Relaxed surfaces of Ba3Sr2Sn4O13 (Cmcm)

Miller indices refer to the conventional cell with roughly a = 37.2 Å, b = 5.8 Å, c = 5.8 Å. A slab's termination, or an adsorbate's site, needn't be the most stable one. Unless it was free, the lattice is the bulk crystal's, which may come from another functional.

A (100) slab (6 Ba, 26 O, 8 Sn and 4 Sr atoms), relaxed in r2SCAN+rVV10:
44
Lattice="5.7995 0 0 0 5.8092 0 0 0 32.2634" pbc="T T F"
O 1.45 1.698 7.915
O 4.35 4.111 7.915
Sr 4.35 1.584 8.183
Sr 1.45 4.225 8.183
O 0 0 9.809
O 2.9 0 9.809
Sn 1.45 1.445 9.916
Sn 4.35 4.364 9.916
O 0 2.905 10.064
O 2.9 2.905 10.064
O 1.45 1.332 12.003
Ba 4.35 1.459 12.032
Ba 1.45 4.35 12.032
O 4.35 4.478 12.003
O 0 2.905 14.006
O 2.9 2.905 14.006
O 0 0 14.139
O 2.9 0 14.139
Sn 1.45 1.448 14.066
Sn 4.35 4.361 14.066
O 1.45 1.536 16.132
Ba 4.35 1.452 16.132
O 4.35 4.274 16.132
Ba 1.45 4.357 16.132
O 0 0 18.124
O 2.9 0 18.124
Sn 1.45 1.448 18.197
Sn 4.35 4.361 18.197
O 0 2.905 18.258
O 2.9 2.905 18.258
Ba 4.35 1.459 20.232
Ba 1.45 4.35 20.232
O 1.45 1.332 20.26
O 4.35 4.478 20.26
O 0 2.905 22.199
O 2.9 2.905 22.199
Sn 1.45 1.445 22.347
Sn 4.35 4.364 22.347
O 0 0 22.454
O 2.9 0 22.454
Sr 4.35 1.584 24.08
Sr 1.45 4.225 24.08
O 1.45 1.698 24.349
O 4.35 4.111 24.349

A (100) slab with CO added as an adsorbate (12 Ba, 1 C, 53 O, 16 Sn and 8 Sr atoms), relaxed in r2SCAN+rVV10 with the first 48 atoms held:
90
Lattice="5.7995 5.8092 0 -5.7995 5.8092 0 0 0 32.2634" pbc="T T F"
O 1.45 1.698 6.665
O -1.45 4.111 6.665
O 1.45 7.507 6.665
O -1.45 9.921 6.665
Sr -1.45 1.584 6.933
Sr 1.45 4.225 6.933
Sr -1.45 7.394 6.933
Sr 1.45 10.034 6.933
O 0 0 8.559
O -2.9 5.809 8.559
O 0 5.809 8.559
O 2.9 5.809 8.559
Sn -1.45 4.364 8.666
Sn 4.35 4.364 8.666
Sn -4.35 7.255 8.666
Sn 1.45 7.255 8.666
O -2.9 2.905 8.814
O 0 2.905 8.814
O 2.9 2.905 8.814
O 0 8.714 8.814
Ba -1.45 1.459 10.782
Ba 1.45 4.35 10.782
O -1.45 4.478 10.753
O 4.35 4.478 10.753
O -4.35 7.141 10.753
O 1.45 7.141 10.753
Ba -1.45 7.268 10.782
Ba 1.45 10.16 10.782
O -2.9 2.905 12.756
O 0 2.905 12.756
O 2.9 2.905 12.756
Sn -1.45 4.361 12.816
Sn 4.35 4.361 12.816
Sn -4.35 7.257 12.816
Sn 1.45 7.257 12.816
O 0 8.714 12.756
O 0 0 12.889
O -2.9 5.809 12.889
O 0 5.809 12.889
O 2.9 5.809 12.889
Ba -1.45 1.452 14.882
O 1.45 1.536 14.882
O -1.45 4.274 14.882
Ba -4.35 4.357 14.882
Ba 1.45 4.357 14.882
Ba -1.45 7.262 14.882
O 1.45 7.345 14.882
O -1.45 10.083 14.882
O -0.016 0.018 16.906
Sn -1.454 4.359 16.945
Sn 4.344 4.36 16.94
O -2.921 5.79 16.87
O -0.017 5.828 16.904
O 2.881 5.792 16.852
O -2.882 2.887 16.992
O 0.016 2.921 17.015
Sn -4.347 7.261 16.952
Sn 1.457 7.257 16.955
O -2.882 8.695 16.985
O 0.018 8.729 17.028
Ba -1.45 1.464 18.995
Ba 1.433 4.344 18.998
O -1.483 4.458 19.006
O 4.279 4.478 18.993
O 1.528 7.143 19.031
O -4.301 7.186 19.028
Ba -1.452 7.252 18.98
Ba 1.449 10.161 18.991
O -0.096 2.819 20.931
O -0.122 8.609 20.887
O -3 3.025 21.023
Sn -1.434 10.165 21.045
Sn 1.453 1.457 21.119
O 2.814 3.043 21.113
Sn -1.445 4.366 21.086
O 0.117 5.713 21.132
Sn 1.479 7.261 21.123
O 0.129 11.468 21.142
O -2.782 5.932 21.207
O 3.07 5.915 21.345
Sr -4.279 4.299 22.914
Sr -1.3 7.253 22.87
Sr -1.34 1.637 22.994
Sr 1.299 4.218 22.963
O 1.283 1.637 23.099
O -1.395 4.242 23.107
O 1.265 7.532 23.09
O -1.092 9.808 23.157
C 3.812 4.61 24.054
O 4.32 5.57 24.655

A (100) slab with CO added as an adsorbate (12 Ba, 1 C, 53 O, 16 Sn and 8 Sr atoms), relaxed in r2SCAN+rVV10 with the first 48 atoms held:
90
Lattice="5.7995 5.8092 0 -5.7995 5.8092 0 0 0 32.2634" pbc="T T F"
O 1.45 1.698 6.665
O -1.45 4.111 6.665
O 1.45 7.507 6.665
O -1.45 9.921 6.665
Sr -1.45 1.584 6.933
Sr 1.45 4.225 6.933
Sr -1.45 7.394 6.933
Sr 1.45 10.034 6.933
O 0 0 8.559
O -2.9 5.809 8.559
O 0 5.809 8.559
O 2.9 5.809 8.559
Sn -1.45 4.364 8.666
Sn 4.35 4.364 8.666
Sn -4.35 7.255 8.666
Sn 1.45 7.255 8.666
O -2.9 2.905 8.814
O 0 2.905 8.814
O 2.9 2.905 8.814
O 0 8.714 8.814
Ba -1.45 1.459 10.782
Ba 1.45 4.35 10.782
O -1.45 4.478 10.753
O 4.35 4.478 10.753
O -4.35 7.141 10.753
O 1.45 7.141 10.753
Ba -1.45 7.268 10.782
Ba 1.45 10.16 10.782
O -2.9 2.905 12.756
O 0 2.905 12.756
O 2.9 2.905 12.756
Sn -1.45 4.361 12.816
Sn 4.35 4.361 12.816
Sn -4.35 7.257 12.816
Sn 1.45 7.257 12.816
O 0 8.714 12.756
O 0 0 12.889
O -2.9 5.809 12.889
O 0 5.809 12.889
O 2.9 5.809 12.889
Ba -1.45 1.452 14.882
O 1.45 1.536 14.882
O -1.45 4.274 14.882
Ba -4.35 4.357 14.882
Ba 1.45 4.357 14.882
Ba -1.45 7.262 14.882
O 1.45 7.345 14.882
O -1.45 10.083 14.882
O -0.018 0.024 16.93
Sn -1.449 4.359 16.947
Sn 4.341 4.357 16.934
O -2.925 5.783 16.869
O -0.018 5.829 16.895
O 2.881 5.792 16.856
O -2.873 2.88 16.995
O 0.021 2.925 17.021
Sn -4.342 7.265 16.955
Sn 1.456 7.255 16.952
O -2.878 8.691 16.956
O 0.023 8.733 17.014
Ba -1.45 1.465 18.996
Ba -4.34 4.35 18.963
Ba 1.432 4.342 19.019
O 4.239 4.419 18.981
O -1.465 4.485 19.014
O 1.487 7.137 19.029
O -4.242 7.231 19.038
Ba -1.451 7.25 18.975
O -0.086 2.819 20.92
O -0.161 8.586 20.904
O -3.012 3.042 20.953
Sn -1.423 10.186 21.017
O 0.169 11.439 20.987
Sn 1.442 1.447 21.134
Sn -1.438 4.361 21.101
Sn 1.469 7.265 21.116
O 0.147 5.682 21.218
O 3.1 5.954 21.244
O 2.824 3.059 21.281
O -2.749 5.963 21.272
Sr -4.187 4.337 22.885
Sr -1.281 7.397 22.913
Sr 4.309 7.296 23.017
O 1.122 1.52 23.11
O -1.44 4.122 23.118
Sr 1.185 4.104 23.055
O 1.346 7.604 23.079
O -0.925 10.098 23.161
C 3.828 4.097 24.034
O 3.267 5.163 24.38

A (100) slab with CO added as an adsorbate (12 Ba, 1 C, 53 O, 16 Sn and 8 Sr atoms), relaxed in r2SCAN+rVV10 with the first 48 atoms held:
90
Lattice="5.7995 5.8092 0 -5.7995 5.8092 0 0 0 32.2634" pbc="T T F"
O 1.45 1.698 6.665
O -1.45 4.111 6.665
O 1.45 7.507 6.665
O -1.45 9.921 6.665
Sr -1.45 1.584 6.933
Sr 1.45 4.225 6.933
Sr -1.45 7.394 6.933
Sr 1.45 10.034 6.933
O 0 0 8.559
O -2.9 5.809 8.559
O 0 5.809 8.559
O 2.9 5.809 8.559
Sn -1.45 4.364 8.666
Sn 4.35 4.364 8.666
Sn -4.35 7.255 8.666
Sn 1.45 7.255 8.666
O -2.9 2.905 8.814
O 0 2.905 8.814
O 2.9 2.905 8.814
O 0 8.714 8.814
Ba -1.45 1.459 10.782
Ba 1.45 4.35 10.782
O -1.45 4.478 10.753
O 4.35 4.478 10.753
O -4.35 7.141 10.753
O 1.45 7.141 10.753
Ba -1.45 7.268 10.782
Ba 1.45 10.16 10.782
O -2.9 2.905 12.756
O 0 2.905 12.756
O 2.9 2.905 12.756
Sn -1.45 4.361 12.816
Sn 4.35 4.361 12.816
Sn -4.35 7.257 12.816
Sn 1.45 7.257 12.816
O 0 8.714 12.756
O 0 0 12.889
O -2.9 5.809 12.889
O 0 5.809 12.889
O 2.9 5.809 12.889
Ba -1.45 1.452 14.882
O 1.45 1.536 14.882
O -1.45 4.274 14.882
Ba -4.35 4.357 14.882
Ba 1.45 4.357 14.882
Ba -1.45 7.262 14.882
O 1.45 7.345 14.882
O -1.45 10.083 14.882
O -0.018 0.022 16.937
Sn -1.449 4.358 16.948
Sn 4.34 4.355 16.935
O -2.924 5.783 16.871
O -0.017 5.827 16.898
O 2.882 5.793 16.862
O -2.878 8.69 16.948
O -2.873 2.879 16.992
O 0.021 2.923 17.021
Sn -4.34 7.266 16.955
Sn 1.456 7.254 16.953
O 0.023 8.732 17.011
Ba -1.45 1.462 18.997
Ba -4.338 4.344 18.96
Ba 1.431 4.344 19.02
O 4.232 4.398 18.981
O -1.467 4.479 19.015
O 1.479 7.146 19.032
O -4.229 7.241 19.036
Ba -1.445 7.249 18.979
O -0.078 2.823 20.921
O -0.158 8.59 20.937
O 0.16 11.448 20.945
O -3.014 3.038 20.959
Sn -1.426 10.186 21.016
Sn -1.438 4.356 21.103
Sn -4.356 7.249 21.125
Sn 1.467 7.261 21.125
O 0.14 5.685 21.217
O 3.095 5.952 21.232
O 2.829 3.053 21.304
O -2.751 5.955 21.271
Sr -4.19 4.338 22.88
Sr -1.297 7.39 22.924
Sr 4.322 7.269 23.014
O 1.115 1.488 23.097
O -1.435 4.116 23.119
Sr 1.176 4.074 23.057
O 1.347 7.585 23.094
O -0.929 10.164 23.151
C 3.839 4.577 24.038
O 3.341 3.51 24.472

A (100) slab (12 Ba, 52 O, 16 Sn and 8 Sr atoms), relaxed in r2SCAN+rVV10 with the first 48 atoms held:
88
Lattice="5.7995 5.8092 0 -5.7995 5.8092 0 0 0 32.2634" pbc="T T F"
O 1.45 1.698 6.665
O -1.45 4.111 6.665
O 1.45 7.507 6.665
O -1.45 9.921 6.665
Sr -1.45 1.584 6.933
Sr 1.45 4.225 6.933
Sr -1.45 7.394 6.933
Sr 1.45 10.034 6.933
O 0 0 8.559
O -2.9 5.809 8.559
O 0 5.809 8.559
O 2.9 5.809 8.559
Sn -1.45 4.364 8.666
Sn 4.35 4.364 8.666
Sn -4.35 7.255 8.666
Sn 1.45 7.255 8.666
O -2.9 2.905 8.814
O 0 2.905 8.814
O 2.9 2.905 8.814
O 0 8.714 8.814
Ba -1.45 1.459 10.782
Ba 1.45 4.35 10.782
O -1.45 4.478 10.753
O 4.35 4.478 10.753
O -4.35 7.141 10.753
O 1.45 7.141 10.753
Ba -1.45 7.268 10.782
Ba 1.45 10.16 10.782
O -2.9 2.905 12.756
O 0 2.905 12.756
O 2.9 2.905 12.756
Sn -1.45 4.361 12.816
Sn 4.35 4.361 12.816
Sn -4.35 7.257 12.816
Sn 1.45 7.257 12.816
O 0 8.714 12.756
O 0 0 12.889
O -2.9 5.809 12.889
O 0 5.809 12.889
O 2.9 5.809 12.889
Ba -1.45 1.452 14.882
O 1.45 1.536 14.882
O -1.45 4.274 14.882
Ba -4.35 4.357 14.882
Ba 1.45 4.357 14.882
Ba -1.45 7.262 14.882
O 1.45 7.345 14.882
O -1.45 10.083 14.882
Sn -1.457 4.36 16.948
Sn 4.343 4.36 16.948
O -5.797 5.806 16.906
O -2.897 5.812 16.851
O 0.002 5.807 16.906
O 2.903 5.812 16.851
Sn -4.344 7.258 16.948
Sn 1.456 7.258 16.947
O -2.902 2.906 16.982
O -0.002 2.902 17.025
O 2.898 2.906 16.981
O -0.002 8.712 17.025
Ba -1.445 1.458 18.982
Ba 1.445 4.352 18.982
O -1.523 4.465 19.012
O 4.276 4.465 19.012
O -4.277 7.152 19.012
O 1.522 7.152 19.011
Ba -1.445 7.267 18.983
Ba 1.445 10.161 18.981
O 0.015 2.919 20.873
O 0.016 8.729 20.874
Sn -1.457 4.361 21.098
Sn 4.342 4.362 21.097
O -0.017 5.823 21.097
O 5.783 5.823 21.097
Sn -4.346 7.252 21.098
Sn 1.454 7.252 21.097
O -2.884 8.695 21.056
O 2.915 8.695 21.055
O -2.916 5.792 21.288
O 2.883 5.792 21.287
Sr -1.339 1.569 22.832
Sr 1.33 4.229 22.833
Sr -1.338 7.382 22.832
Sr 1.331 10.04 22.832
O 1.251 1.674 23.094
O -1.249 4.131 23.094
O 1.252 7.484 23.094
O -1.25 9.942 23.094
